Relaxed structures: Pm-3m TmMg(100) on Fm-3m TaN(100)

9 cells of TmMg(100) on 13 of TaN(100), with [001] along [015]; the film is strained by −0.2% and −0.2% in the plane and +0.3% along its normal. The learned potential PET-MAD placed the film on the substrate, for up to three pairs of terminations. DFT then relaxed up to 6 Å on each side of the interface, with the rest of the substrate held and the rest of the film rigid, and the same atoms of each slab alone.

The interface (36 Mg, 78 N, 78 Ta and 36 Tm atoms), relaxed in r2SCAN+rVV10:
228
Lattice="-9.3095 -6.2063 0 6.2063 -9.3095 0 0 0 40.96" pbc="T T F"
N -3.381 -12.513 6.632
N -0.277 -12.513 6.632
N -6.484 -9.41 6.632
N -3.381 -9.41 6.632
N -0.277 -9.41 6.632
N 2.826 -9.41 6.632
N 5.929 -9.41 6.632
N -6.484 -6.307 6.632
N -3.381 -6.307 6.632
N -0.277 -6.307 6.632
N 2.826 -6.307 6.632
N -3.381 -3.204 6.632
N -0.277 -3.204 6.632
Ta -1.831 -14.068 6.993
Ta -4.934 -10.965 6.993
Ta -1.831 -10.965 6.993
Ta 1.273 -10.965 6.993
Ta -8.037 -7.862 6.993
Ta -4.934 -7.862 6.993
Ta -1.831 -7.862 6.993
Ta 1.272 -7.862 6.993
Ta 4.376 -7.862 6.993
Ta -4.934 -4.759 6.993
Ta -1.831 -4.759 6.993
Ta 1.272 -4.759 6.993
Ta -1.831 -1.655 6.993
Ta -3.341 -12.491 8.919
Ta -0.238 -12.491 8.919
Ta -6.444 -9.388 8.919
Ta -3.341 -9.388 8.919
Ta -0.238 -9.388 8.919
Ta 2.865 -9.388 8.919
Ta 5.969 -9.388 8.919
Ta -6.444 -6.285 8.919
Ta -3.341 -6.285 8.919
Ta -0.238 -6.285 8.919
Ta 2.865 -6.285 8.919
Ta -3.341 -3.182 8.919
Ta -0.238 -3.182 8.919
N -1.789 -14.04 9.17
N -4.892 -10.936 9.17
N -1.789 -10.936 9.17
N 1.314 -10.936 9.17
N -7.995 -7.833 9.17
N -4.892 -7.833 9.17
N -1.789 -7.833 9.17
N 1.314 -7.833 9.17
N 4.418 -7.833 9.17
N -4.892 -4.73 9.17
N -1.789 -4.73 9.17
N 1.314 -4.73 9.17
N -1.789 -1.627 9.17
N -3.404 -12.505 11.174
N -0.301 -12.505 11.174
N -6.507 -9.402 11.174
N -3.404 -9.402 11.174
N -0.301 -9.402 11.174
N 2.802 -9.402 11.174
N 5.905 -9.402 11.174
N -6.507 -6.299 11.174
N -3.404 -6.299 11.174
N -0.301 -6.299 11.174
N 2.802 -6.299 11.174
N -3.404 -3.196 11.174
N -0.301 -3.196 11.174
Ta -1.844 -14.054 11.385
Ta -4.947 -10.951 11.385
Ta -1.844 -10.951 11.385
Ta 1.259 -10.951 11.385
Ta -8.05 -7.848 11.385
Ta -4.947 -7.848 11.385
Ta -1.844 -7.848 11.385
Ta 1.259 -7.848 11.385
Ta 4.362 -7.848 11.385
Ta -4.947 -4.745 11.385
Ta -1.844 -4.745 11.385
Ta 1.259 -4.745 11.385
Ta -1.844 -1.641 11.385
Ta -3.156 -15.313 13.348
Ta -0.061 -12.215 13.345
Ta -3.147 -9.126 13.347
Ta 3.059 -6.015 13.346
Ta -3.147 -12.223 13.363
Ta -6.263 -9.105 13.362
Ta -0.042 -9.131 13.365
Ta 3.05 -9.116 13.363
Ta -6.247 -6.026 13.361
Ta -3.152 -6.041 13.357
Ta -0.049 -6.02 13.365
Ta -3.164 -2.905 13.359
Ta -0.04 -2.912 13.356
N -1.598 -7.578 13.628
N -4.706 -4.471 13.607
N -1.615 -4.474 13.637
N 1.499 -4.465 13.631
N -1.602 -1.368 13.612
N -1.6 -13.791 13.673
N -4.714 -10.675 13.661
N -1.61 -10.675 13.678
N 1.493 -10.683 13.678
N -7.822 -7.563 13.678
N -4.702 -7.59 13.682
N 1.498 -7.573 13.672
N 4.6 -7.569 13.662
N -0.14 -12.318 15.619
N -3.152 -9.238 15.622
N 2.997 -9.217 15.636
N 6.054 -9.131 15.632
N 3.058 -6.03 15.627
N -3.223 -12.3 15.675
N -6.34 -9.189 15.669
N -0.102 -9.159 15.663
N -6.268 -6.078 15.652
N -3.242 -6.066 15.661
N -0.105 -6.135 15.656
N -3.222 -2.936 15.67
N -0.041 -2.947 15.667
Ta -1.708 -7.674 15.833
Ta 1.452 -4.603 15.834
Ta -4.823 -4.497 15.807
Ta -1.641 -4.512 15.827
Ta -1.633 -1.407 15.829
Ta -1.682 -13.872 15.893
Ta -1.628 -10.792 15.907
Ta 1.413 -10.755 15.899
Ta -4.72 -10.69 15.894
Ta -4.721 -7.683 15.891
Ta -7.883 -7.585 15.896
Ta 1.496 -7.609 15.892
Ta 4.48 -7.625 15.883
Ta -3.038 -15.418 17.896
Ta -3.157 -12.262 17.927
Ta -0.048 -12.11 17.9
Ta 0.014 -9.176 17.896
Ta -3.352 -9.106 17.905
Ta 2.889 -9.149 17.89
Ta -6.285 -9.041 17.906
Ta -6.339 -6.198 17.908
Ta 2.925 -6.182 17.884
Ta -3.031 -5.913 17.876
Ta -0.253 -5.925 17.901
N -4.748 -4.507 17.924
Ta -3.015 -3.118 17.901
Ta -0.225 -3.135 17.893
N 4.599 -7.714 18.037
N -1.641 -7.631 18.006
N 1.492 -4.494 18.019
N -1.632 -1.384 17.974
N -1.5 -13.783 18.064
N -4.865 -10.757 18.062
N 1.605 -10.822 18.121
N -1.684 -10.573 18.079
N -7.963 -7.759 18.138
N -4.648 -7.462 18.12
N 1.318 -7.509 18.138
N -1.637 -4.524 18.726
Tm -1.177 -13.691 20.301
Tm -5.199 -10.838 20.293
Tm -1.772 -10.245 20.308
Tm 4.68 -8.043 20.273
Tm 1.835 -10.825 20.387
Tm -7.977 -8.002 20.412
Tm 1.079 -7.503 20.405
Tm -4.641 -7.231 20.395
Tm -1.628 -4.506 20.852
Mg -2.033 -7.312 22.427
Mg 1.173 -4.904 22.434
Mg -4.445 -4.119 22.416
Mg -1.263 -1.692 22.429
Mg -3.194 -12.268 22.598
Mg -0.014 -10.071 22.845
Mg -5.385 -9.094 22.848
Mg 2.951 -8.26 22.844
Mg -7.205 -6.131 22.852
Tm -1.638 -4.506 24.426
Tm -0.616 -12.753 24.53
Tm 2.527 -10.82 24.543
Tm -2.703 -9.692 24.531
Tm 5.633 -8.636 24.536
Tm 0.399 -7.506 24.539
Tm -4.637 -6.543 24.536
Tm 3.545 -5.576 24.533
Tm 1.355 -2.473 24.535
Mg -3.191 -12.267 26.343
Mg -0.088 -10.198 26.343
Mg -5.26 -9.163 26.343
Mg 3.015 -8.129 26.343
Mg -2.157 -7.095 26.343
Mg -7.329 -6.06 26.343
Mg 0.947 -5.026 26.343
Mg -4.226 -3.991 26.343
Mg -1.122 -1.923 26.343
Tm -0.605 -12.784 28.216
Tm 2.498 -10.715 28.216
Tm -2.674 -9.681 28.216
Tm 5.601 -8.646 28.216
Tm 0.429 -7.612 28.216
Tm -4.743 -6.577 28.216
Tm 3.532 -5.543 28.216
Tm -1.639 -4.509 28.216
Tm 1.464 -2.44 28.216
Mg -3.188 -12.267 30.131
Mg -0.085 -10.198 30.131
Mg -5.257 -9.164 30.131
Mg 3.018 -8.129 30.131
Mg -2.154 -7.095 30.131
Mg -7.326 -6.061 30.131
Mg 0.949 -5.026 30.131
Mg -4.223 -3.992 30.131
Mg -1.12 -1.923 30.131
Tm -0.604 -12.785 32.085
Tm 2.499 -10.716 32.085
Tm -2.672 -9.682 32.085
Tm 5.603 -8.648 32.085
Tm 0.431 -7.613 32.085
Tm -4.741 -6.579 32.085
Tm 3.534 -5.545 32.085
Tm -1.638 -4.51 32.085
Tm 1.465 -2.441 32.085
Mg -3.187 -12.268 34.084
Mg -0.084 -10.199 34.084
Mg -5.256 -9.165 34.084
Mg 3.019 -8.131 34.084
Mg -2.153 -7.096 34.084
Mg -7.325 -6.062 34.084
Mg 0.951 -5.027 34.084
Mg -4.221 -3.993 34.084
Mg -1.118 -1.924 34.084

The slab of Fm-3m TaN(100) alone (78 N and 78 Ta atoms), relaxed in r2SCAN+rVV10:
156
Lattice="-9.3095 -6.2063 0 6.2063 -9.3095 0 0 0 25.6" pbc="T T F"
N -3.381 -12.513 7.03
N -0.277 -12.513 7.03
N -6.484 -9.41 7.03
N -3.381 -9.41 7.03
N -0.277 -9.41 7.03
N 2.826 -9.41 7.03
N 5.929 -9.41 7.03
N -6.484 -6.307 7.03
N -3.381 -6.307 7.03
N -0.277 -6.307 7.03
N 2.826 -6.307 7.03
N -3.381 -3.204 7.03
N -0.277 -3.204 7.03
Ta -1.831 -14.068 7.391
Ta -4.934 -10.965 7.391
Ta -1.831 -10.965 7.391
Ta 1.273 -10.965 7.391
Ta -8.037 -7.862 7.391
Ta -4.934 -7.862 7.391
Ta -1.831 -7.862 7.391
Ta 1.272 -7.862 7.391
Ta 4.376 -7.862 7.391
Ta -4.934 -4.759 7.391
Ta -1.831 -4.759 7.391
Ta 1.272 -4.759 7.391
Ta -1.831 -1.655 7.391
Ta -3.341 -12.491 9.316
Ta -0.238 -12.491 9.316
Ta -6.444 -9.388 9.316
Ta -3.341 -9.388 9.316
Ta -0.238 -9.388 9.316
Ta 2.865 -9.388 9.316
Ta 5.969 -9.388 9.316
Ta -6.444 -6.285 9.316
Ta -3.341 -6.285 9.316
Ta -0.238 -6.285 9.316
Ta 2.865 -6.285 9.316
Ta -3.341 -3.182 9.316
Ta -0.238 -3.182 9.316
N -1.789 -14.04 9.568
N -4.892 -10.936 9.568
N -1.789 -10.936 9.568
N 1.314 -10.936 9.568
N -7.995 -7.833 9.568
N -4.892 -7.833 9.568
N -1.789 -7.833 9.568
N 1.314 -7.833 9.568
N 4.418 -7.833 9.568
N -4.892 -4.73 9.568
N -1.789 -4.73 9.568
N 1.314 -4.73 9.568
N -1.789 -1.627 9.568
N -3.404 -12.505 11.571
N -0.301 -12.505 11.571
N -6.507 -9.402 11.571
N -3.404 -9.402 11.571
N -0.301 -9.402 11.571
N 2.802 -9.402 11.571
N 5.905 -9.402 11.571
N -6.507 -6.299 11.571
N -3.404 -6.299 11.571
N -0.301 -6.299 11.571
N 2.802 -6.299 11.571
N -3.404 -3.196 11.571
N -0.301 -3.196 11.571
Ta -1.844 -14.054 11.782
Ta -4.947 -10.951 11.782
Ta -1.844 -10.951 11.782
Ta 1.259 -10.951 11.782
Ta -8.05 -7.848 11.782
Ta -4.947 -7.848 11.782
Ta -1.844 -7.848 11.782
Ta 1.259 -7.848 11.782
Ta 4.362 -7.848 11.782
Ta -4.947 -4.745 11.782
Ta -1.844 -4.745 11.782
Ta 1.259 -4.745 11.782
Ta -1.844 -1.641 11.782
Ta -3.066 -15.426 13.745
Ta -3.071 -12.318 13.745
Ta 0.031 -12.321 13.746
Ta -6.171 -9.22 13.747
Ta -3.073 -9.215 13.745
Ta 0.033 -9.217 13.745
Ta 3.132 -9.212 13.746
Ta -6.178 -6.115 13.746
Ta -3.07 -6.111 13.745
Ta 0.028 -6.108 13.746
Ta 3.137 -6.117 13.746
Ta -3.073 -3.004 13.745
Ta 0.03 -3.011 13.745
N -4.637 -4.564 14.05
N -1.534 -13.873 14.056
N -4.636 -10.772 14.055
N -1.534 -10.769 14.054
N 1.568 -10.769 14.053
N -7.739 -7.672 14.056
N -4.637 -7.665 14.053
N -1.534 -7.667 14.053
N 1.566 -7.664 14.054
N 4.675 -7.669 14.054
N -1.536 -4.56 14.055
N 1.57 -4.564 14.053
N -1.534 -1.458 14.054
N -3.177 -12.382 16.018
N -0.075 -12.383 16.015
N -6.28 -9.278 16.02
N -3.181 -9.278 16.015
N -0.076 -9.277 16.017
N 3.027 -9.279 16.016
N 6.13 -9.277 16.018
N -6.284 -6.178 16.015
N -3.177 -6.172 16.014
N -0.077 -6.176 16.017
N 3.027 -6.174 16.015
N -3.182 -3.07 16.016
N -0.076 -3.074 16.015
Ta -1.616 -13.929 16.244
Ta -4.721 -10.824 16.243
Ta -1.619 -10.822 16.243
Ta 1.48 -10.825 16.243
Ta -7.83 -7.724 16.245
Ta -4.721 -7.714 16.242
Ta -1.623 -7.721 16.242
Ta 1.487 -7.722 16.243
Ta 4.586 -7.717 16.242
Ta -4.72 -4.62 16.238
Ta -1.62 -4.612 16.243
Ta 1.485 -4.62 16.242
Ta -1.62 -1.512 16.242
Ta -2.99 -15.36 18.173
Ta -2.998 -12.263 18.173
Ta 0.098 -12.25 18.17
Ta -6.096 -9.151 18.172
Ta -2.995 -9.162 18.171
Ta 0.113 -9.151 18.172
Ta 3.214 -9.153 18.171
Ta -2.991 -6.061 18.17
Ta 3.206 -6.052 18.171
Ta -6.107 -6.048 18.17
Ta 0.103 -6.046 18.171
Ta -2.995 -2.957 18.171
Ta 0.106 -2.945 18.172
N -1.461 -13.825 18.575
N -4.568 -10.724 18.569
N -1.463 -10.722 18.572
N 1.642 -10.724 18.564
N -7.667 -7.619 18.571
N -4.565 -7.621 18.568
N -1.461 -7.621 18.567
N 1.641 -7.619 18.57
N 4.745 -7.62 18.569
N -4.569 -4.516 18.558
N -1.464 -4.519 18.573
N 1.641 -4.514 18.567
N -1.463 -1.414 18.568

The strained slab of Pm-3m TmMg(100) alone (36 Mg and 36 Tm atoms), relaxed in r2SCAN+rVV10:
72
Lattice="-9.3095 -6.2063 0 6.2063 -9.3095 0 0 0 26.88" pbc="T T F"
Tm -0.767 -12.992 6.944
Tm 2.336 -10.923 6.944
Tm -2.836 -9.889 6.944
Tm 5.439 -8.854 6.944
Tm 0.267 -7.82 6.944
Tm -4.905 -6.785 6.944
Tm 3.37 -5.751 6.944
Tm -1.801 -4.717 6.944
Tm 1.302 -2.648 6.944
Mg -3.353 -12.475 8.732
Mg -0.25 -10.406 8.732
Mg -5.422 -9.371 8.732
Mg 2.853 -8.337 8.732
Mg -2.319 -7.303 8.732
Mg -7.491 -6.268 8.732
Mg 0.784 -5.234 8.732
Mg -4.388 -4.199 8.732
Mg -1.284 -2.131 8.732
Tm -0.767 -12.992 10.579
Tm 2.336 -10.923 10.579
Tm -2.836 -9.889 10.579
Tm 5.439 -8.854 10.579
Tm 0.267 -7.82 10.579
Tm -4.905 -6.785 10.579
Tm 3.37 -5.751 10.579
Tm -1.802 -4.717 10.579
Tm 1.301 -2.648 10.579
Mg -3.353 -12.475 12.455
Mg -0.25 -10.406 12.455
Mg -5.422 -9.371 12.455
Mg 2.853 -8.337 12.455
Mg -2.319 -7.303 12.455
Mg -7.491 -6.268 12.455
Mg 0.784 -5.234 12.455
Mg -4.388 -4.199 12.455
Mg -1.285 -2.131 12.455
Tm -0.767 -12.992 14.329
Tm 2.336 -10.923 14.329
Tm -2.836 -9.889 14.329
Tm 5.439 -8.854 14.329
Tm 0.267 -7.82 14.329
Tm -4.905 -6.785 14.329
Tm 3.37 -5.751 14.329
Tm -1.802 -4.717 14.329
Tm 1.301 -2.648 14.329
Mg -3.351 -12.475 16.244
Mg -0.248 -10.406 16.244
Mg -5.42 -9.371 16.244
Mg 2.856 -8.337 16.244
Mg -2.317 -7.303 16.244
Mg -7.488 -6.268 16.244
Mg 0.787 -5.234 16.244
Mg -4.385 -4.2 16.244
Mg -1.282 -2.131 16.244
Tm -0.766 -12.993 18.197
Tm 2.337 -10.924 18.197
Tm -2.835 -9.89 18.197
Tm 5.44 -8.856 18.197
Tm 0.268 -7.821 18.197
Tm -4.904 -6.787 18.197
Tm 3.372 -5.753 18.197
Tm -1.8 -4.718 18.197
Tm 1.303 -2.649 18.197
Mg -3.349 -12.476 20.196
Mg -0.246 -10.407 20.196
Mg -5.418 -9.373 20.196
Mg 2.857 -8.338 20.196
Mg -2.315 -7.304 20.196
Mg -7.487 -6.27 20.196
Mg 0.788 -5.235 20.196
Mg -4.384 -4.201 20.196
Mg -1.281 -2.132 20.196

The interface (36 Mg, 78 N, 78 Ta and 36 Tm atoms), relaxed in r2SCAN+rVV10:
228
Lattice="-9.3095 -6.2063 0 6.2063 -9.3095 0 0 0 40.32" pbc="T T F"
N -3.381 -12.513 6.701
N -0.277 -12.513 6.701
N -6.484 -9.41 6.701
N -3.381 -9.41 6.701
N -0.277 -9.41 6.701
N 2.826 -9.41 6.701
N 5.929 -9.41 6.701
N -6.484 -6.307 6.701
N -3.381 -6.307 6.701
N -0.277 -6.307 6.701
N 2.826 -6.307 6.701
N -3.381 -3.204 6.701
N -0.277 -3.204 6.701
Ta -1.831 -14.068 7.062
Ta -4.934 -10.965 7.062
Ta -1.831 -10.965 7.062
Ta 1.273 -10.965 7.062
Ta -8.037 -7.862 7.062
Ta -4.934 -7.862 7.062
Ta -1.831 -7.862 7.062
Ta 1.272 -7.862 7.062
Ta 4.376 -7.862 7.062
Ta -4.934 -4.759 7.062
Ta -1.831 -4.759 7.062
Ta 1.272 -4.759 7.062
Ta -1.831 -1.655 7.062
Ta -3.341 -12.491 8.987
Ta -0.238 -12.491 8.987
Ta -6.444 -9.388 8.987
Ta -3.341 -9.388 8.987
Ta -0.238 -9.388 8.987
Ta 2.865 -9.388 8.987
Ta 5.969 -9.388 8.987
Ta -6.444 -6.285 8.987
Ta -3.341 -6.285 8.987
Ta -0.238 -6.285 8.987
Ta 2.865 -6.285 8.987
Ta -3.341 -3.182 8.987
Ta -0.238 -3.182 8.987
N -1.789 -14.04 9.238
N -4.892 -10.936 9.238
N -1.789 -10.936 9.238
N 1.314 -10.936 9.238
N -7.995 -7.833 9.238
N -4.892 -7.833 9.238
N -1.789 -7.833 9.238
N 1.314 -7.833 9.238
N 4.418 -7.833 9.238
N -4.892 -4.73 9.238
N -1.789 -4.73 9.238
N 1.314 -4.73 9.238
N -1.789 -1.627 9.238
N -3.404 -12.505 11.242
N -0.301 -12.505 11.242
N -6.507 -9.402 11.242
N -3.404 -9.402 11.242
N -0.301 -9.402 11.242
N 2.802 -9.402 11.242
N 5.905 -9.402 11.242
N -6.507 -6.299 11.242
N -3.404 -6.299 11.242
N -0.301 -6.299 11.242
N 2.802 -6.299 11.242
N -3.404 -3.196 11.242
N -0.301 -3.196 11.242
Ta -1.844 -14.054 11.453
Ta -4.947 -10.951 11.453
Ta -1.844 -10.951 11.453
Ta 1.259 -10.951 11.453
Ta -8.05 -7.848 11.453
Ta -4.947 -7.848 11.453
Ta -1.844 -7.848 11.453
Ta 1.259 -7.848 11.453
Ta 4.362 -7.848 11.453
Ta -4.947 -4.745 11.453
Ta -1.844 -4.745 11.453
Ta 1.259 -4.745 11.453
Ta -1.844 -1.641 11.453
Ta -3.167 -15.298 13.415
Ta -3.13 -12.251 13.434
Ta -6.239 -9.102 13.43
Ta -3.206 -9.09 13.441
Ta -0.065 -9.13 13.434
Ta 3.034 -9.132 13.435
Ta -6.261 -6.015 13.437
Ta -3.184 -6.025 13.4
Ta -0.078 -6.008 13.444
Ta 2.996 -5.984 13.407
Ta -3.184 -2.904 13.446
Ta -0.085 -2.915 13.434
Ta -0.064 -12.231 13.451
N -4.713 -10.694 13.7
N -1.64 -10.663 13.678
N -7.837 -7.57 13.685
N -1.627 -7.578 13.719
N 1.472 -7.573 13.688
N 4.568 -7.554 13.676
N -1.639 -4.457 13.722
N 1.475 -4.43 13.7
N -1.611 -1.359 13.709
N -1.61 -13.79 13.781
N 1.465 -10.679 13.78
N -4.74 -7.568 13.811
N -4.728 -4.469 13.759
N -3.216 -6.027 15.475
N 2.923 -6.191 15.629
N -3.173 -12.207 15.722
N 3.031 -9.172 15.739
N -6.305 -9.094 15.729
N -0.231 -9.092 15.687
N 6.006 -9.144 15.683
N -0.04 -6.072 15.713
N -0.041 -3.007 15.731
N -0.088 -12.362 15.767
N -3.19 -9.217 15.755
N -6.314 -6.051 15.768
N -3.23 -2.907 15.768
Ta -4.872 -10.776 15.896
Ta -1.528 -10.743 15.866
Ta 1.38 -7.757 15.872
Ta -7.931 -7.555 15.892
Ta 4.54 -7.535 15.889
Ta -1.708 -4.57 15.923
Ta 1.578 -4.564 15.884
Ta -1.618 -1.477 15.917
Ta -1.701 -13.897 16.007
Ta 1.368 -10.682 15.992
Ta -4.696 -7.545 16.009
Ta -1.779 -7.493 15.991
Ta -4.662 -4.581 16.047
N -1.674 -10.661 17.944
Ta -6.19 -8.961 17.942
N 1.465 -7.511 17.949
Ta -0.288 -6.008 17.939
Ta 3.095 -5.995 17.878
Ta -0.252 -3.168 17.939
Ta -3.107 -15.246 17.953
Ta -3.107 -12.396 17.952
N -4.662 -10.676 18.037
Ta 0.088 -9.275 17.971
Ta 2.983 -9.292 17.956
Ta -3.304 -9.009 17.953
N 4.496 -7.665 18.038
N -7.918 -7.644 18.003
N 1.483 -4.477 18
Ta 0.039 -12.198 18.061
N -1.561 -7.736 18.142
Ta -6.155 -6.043 18.062
Ta -3.051 -3.184 18.059
N -1.574 -1.418 18.067
N -1.463 -13.804 18.262
N 1.639 -10.863 18.291
Ta -3.167 -6.06 18.28
N -4.712 -4.503 18.34
N -4.692 -7.549 18.623
N -1.6 -4.588 18.874
Mg -4.645 -10.808 20.128
Mg -1.455 -10.693 20.079
Mg 4.459 -7.676 20.135
Mg -7.912 -7.471 20.103
Mg 1.457 -7.471 20.051
Mg 1.645 -4.432 20.089
Mg -1.748 -7.81 20.248
Mg -1.534 -1.622 20.183
Mg -4.708 -4.447 20.487
Tm -1.592 -13.703 20.648
Tm 1.631 -10.642 20.713
Tm -4.903 -7.577 20.97
Tm -1.584 -4.77 21.099
Tm 5.401 -9.248 22.528
Tm 3.051 -6.038 22.462
Tm -3 -10.102 22.552
Tm -0.027 -8.272 22.583
Tm 1.005 -2.863 22.576
Mg -0.261 -11.281 23.546
Mg -7.187 -6.301 23.581
Mg -2.754 -7.214 23.724
Mg -4.554 -4.519 23.66
Mg -1.922 -2.592 23.747
Mg -3.48 -12.801 23.999
Mg -5.62 -9.549 24.039
Mg 2.645 -8.816 23.967
Mg 0.381 -5.518 24.038
Tm -1.011 -13.298 25.875
Tm 2.092 -11.23 25.875
Tm -3.08 -10.195 25.875
Tm 5.195 -9.161 25.875
Tm 0.023 -8.126 25.875
Tm -5.149 -7.092 25.875
Tm 3.126 -6.058 25.875
Tm -2.046 -5.023 25.875
Tm 1.058 -2.954 25.875
Mg -3.597 -12.781 27.748
Mg -0.494 -10.712 27.748
Mg -5.666 -9.678 27.748
Mg 2.609 -8.643 27.748
Mg -2.563 -7.609 27.748
Mg -7.735 -6.575 27.748
Mg 0.54 -5.54 27.748
Mg -4.632 -4.506 27.748
Mg -1.528 -2.437 27.748
Tm -1.014 -13.299 29.694
Tm 2.089 -11.23 29.694
Tm -3.083 -10.196 29.694
Tm 5.192 -9.161 29.694
Tm 0.02 -8.127 29.694
Tm -5.152 -7.093 29.694
Tm 3.123 -6.058 29.694
Tm -2.049 -5.024 29.694
Tm 1.054 -2.955 29.694
Mg -3.595 -12.779 31.631
Mg -0.492 -10.71 31.631
Mg -5.664 -9.676 31.631
Mg 2.611 -8.642 31.631
Mg -2.561 -7.607 31.631
Mg -7.732 -6.573 31.631
Mg 0.543 -5.538 31.631
Mg -4.629 -4.504 31.631
Mg -1.526 -2.435 31.631
Tm -1.009 -13.299 33.517
Tm 2.094 -11.231 33.517
Tm -3.078 -10.196 33.517
Tm 5.197 -9.162 33.517
Tm 0.025 -8.128 33.517
Tm -5.147 -7.093 33.517
Tm 3.128 -6.059 33.517
Tm -2.043 -5.024 33.517
Tm 1.06 -2.956 33.517

The strained slab of Pm-3m TmMg(100) alone (36 Mg and 36 Tm atoms), relaxed in r2SCAN+rVV10:
72
Lattice="-9.3095 -6.2063 0 6.2063 -9.3095 0 0 0 26.88" pbc="T T F"
Mg -3.877 -12.963 6.826
Mg -0.771 -10.892 6.826
Mg -5.944 -9.858 6.825
Mg 2.331 -8.824 6.827
Mg -2.84 -7.789 6.825
Mg -8.015 -6.755 6.826
Mg 0.262 -5.723 6.826
Mg -4.91 -4.685 6.826
Mg -1.807 -2.615 6.827
Tm -1.29 -13.478 8.827
Tm 1.813 -11.41 8.828
Tm -3.359 -10.375 8.826
Tm 4.917 -9.341 8.829
Tm -0.256 -8.307 8.828
Tm -5.427 -7.272 8.826
Tm 2.848 -6.237 8.828
Tm -2.324 -5.203 8.827
Tm 0.78 -3.135 8.827
Mg -3.876 -12.961 10.708
Mg -0.773 -10.892 10.708
Mg -5.944 -9.857 10.708
Mg 2.33 -8.823 10.708
Mg -2.842 -7.789 10.707
Mg -8.013 -6.755 10.707
Mg 0.261 -5.721 10.708
Mg -4.911 -4.687 10.707
Mg -1.807 -2.617 10.708
Tm -1.29 -13.478 12.558
Tm 1.813 -11.409 12.558
Tm -3.359 -10.375 12.558
Tm 4.916 -9.341 12.558
Tm -0.256 -8.306 12.558
Tm -5.428 -7.272 12.558
Tm 2.847 -6.237 12.558
Tm -2.325 -5.203 12.558
Tm 0.778 -3.134 12.558
Mg -3.876 -12.961 14.432
Mg -0.773 -10.892 14.432
Mg -5.945 -9.858 14.432
Mg 2.33 -8.823 14.432
Mg -2.842 -7.789 14.432
Mg -8.014 -6.755 14.432
Mg 0.261 -5.72 14.432
Mg -4.911 -4.686 14.432
Mg -1.808 -2.617 14.432
Tm -1.293 -13.479 16.378
Tm 1.81 -11.41 16.378
Tm -3.362 -10.376 16.378
Tm 4.913 -9.341 16.378
Tm -0.259 -8.307 16.378
Tm -5.431 -7.272 16.378
Tm 2.844 -6.238 16.378
Tm -2.328 -5.204 16.378
Tm 0.775 -3.135 16.378
Mg -3.874 -12.959 18.315
Mg -0.771 -10.89 18.315
Mg -5.943 -9.856 18.315
Mg 2.332 -8.821 18.315
Mg -2.84 -7.787 18.315
Mg -8.012 -6.753 18.315
Mg 0.263 -5.718 18.315
Mg -4.908 -4.684 18.315
Mg -1.805 -2.615 18.315
Tm -1.288 -13.479 20.2
Tm 1.815 -11.411 20.2
Tm -3.357 -10.376 20.2
Tm 4.918 -9.342 20.2
Tm -0.254 -8.307 20.2
Tm -5.426 -7.273 20.2
Tm 2.849 -6.239 20.2
Tm -2.323 -5.204 20.2
Tm 0.78 -3.135 20.2
